Relaxed crystal structures

Li4Ti2O5 (Cmmm), relaxed in r2SCAN:
{"group": "Cmmm", "cell": {"a": 4.079, "b": 12.309, "c": 4.036}, "sites": [["Li", "2a", 0, 0, 0], ["Li", "2c", 0.5, 0, 0.5], ["Li", "4i", 0, 0.3183, 0], ["Ti", "4j", 0, 0.1644, 0.5], ["O", "2d", 0, 0, 0.5], ["O", "4i", 0, 0.1606, 0], ["O", "4j", 0, 0.3382, 0.5]]}

Li4Nb2O5 (Cmmm), relaxed in r2SCAN:
{"group": "Cmmm", "cell": {"a": 4.195, "b": 12.479, "c": 4.16}, "sites": [["Li", "2a", 0, 0, 0], ["Li", "2c", 0.5, 0, 0.5], ["Li", "4i", 0, 0.3226, 0], ["Nb", "4j", 0, 0.1722, 0.5], ["O", "2d", 0, 0, 0.5], ["O", "4i", 0, 0.1633, 0], ["O", "4j", 0, 0.35, 0.5]]}

Li5MoO5 (C2/m), relaxed in r2SCAN:
{"group": "C2/m", "cell": {"a": 9.64, "b": 3.934, "c": 5.751, "beta": 108.78}, "sites": [["Li", "2a", 0, 0, 0], ["Li", "4i", 0.2892, 0, 0.1572], ["Li", "4i", 0.3095, 0, 0.6379], ["Mo", "2c", 0, 0, 0.5], ["O", "2d", 0, 0.5, 0.5], ["O", "4i", 0.146, 0, 0.3258], ["O", "4i", 0.1559, 0, 0.8171]]}

Li5MoO5 (C2/m), relaxed in r2SCAN:
{"group": "C2/m", "cell": {"a": 9.949, "b": 5.942, "c": 8.508, "beta": 125.51}, "sites": [["Mo", "4i", 0.0086, 0, 0.1646], ["Li", "4i", 0.4704, 0, 0.1416], ["Li", "2c", 0, 0, 0.5], ["Li", "2d", 0, 0.5, 0.5], ["Li", "8j", 0.2704, 0.2308, 0.1646], ["Li", "4f", 0.25, 0.25, 0.5], ["O", "4g", 0, 0.2616, 0], ["O", "8j", 0.0129, 0.2332, 0.3344], ["O", "4i", 0.2407, 0, 0.3197], ["O", "4i", 0.7729, 0, 0.0207]]}

Li5ReO5 (C2/m), relaxed in r2SCAN:
{"group": "C2/m", "cell": {"a": 9.588, "b": 3.944, "c": 5.729, "beta": 108.44}, "sites": [["Li", "2a", 0, 0, 0], ["Li", "4i", 0.2911, 0, 0.1578], ["Li", "4i", 0.3113, 0, 0.6377], ["Re", "2c", 0, 0, 0.5], ["O", "2d", 0, 0.5, 0.5], ["O", "4i", 0.1465, 0, 0.3268], ["O", "4i", 0.155, 0, 0.8182]]}

Li3ZnNb4O12 (P1), relaxed in r2SCAN:
{"group": "P1", "cell": {"a": 5.172, "b": 5.523, "c": 7.558, "alpha": 95.14, "beta": 90.13, "gamma": 90.15}, "sites": [["Li", "1a", 0, 0, 0], ["Li", "1a", 0.0005, 0.0074, 0.5002], ["Li", "1a", 0.4985, 0.4915, 0.0044], ["Zn", "1a", 0.4958, 0.5041, 0.496], ["Nb", "1a", 0.0034, 0.5574, 0.2104], ["Nb", "1a", 0.4974, 0.0747, 0.7185], ["Nb", "1a", 0.5076, 0.0538, 0.2151], ["Nb", "1a", 0.9973, 0.5761, 0.7219], ["O", "1a", 0.1265, 0.5857, 0.4597], ["O", "1a", 0.1787, 0.8962, 0.7653], ["O", "1a", 0.1919, 0.2748, 0.1405], ["O", "1a", 0.3042, 0.7722, 0.1459], ["O", "1a", 0.3115, 0.3958, 0.7669], ["O", "1a", 0.3751, 0.096, 0.4591], ["O", "1a", 0.6212, 0.0906, 0.9617], ["O", "1a", 0.6742, 0.4051, 0.2697], ["O", "1a", 0.6856, 0.7691, 0.6369], ["O", "1a", 0.7985, 0.2771, 0.6438], ["O", "1a", 0.8198, 0.9009, 0.2676], ["O", "1a", 0.8711, 0.5933, 0.9623]]}

LiNd2OsO6 (P21/c), relaxed in r2SCAN:
{"group": "P2_1/c", "cell": {"a": 5.438, "b": 5.763, "c": 9.421, "beta": 124.72}, "sites": [["Li", "2a", 0, 0, 0], ["Nd", "4e", 0.2328, 0.0677, 0.7489], ["Os", "2d", 0.5, 0, 0.5], ["O", "4e", 0.1597, 0.1878, 0.4535], ["O", "4e", 0.2656, 0.7131, 0.4488], ["O", "4e", 0.3502, 0.0285, 0.2559]]}
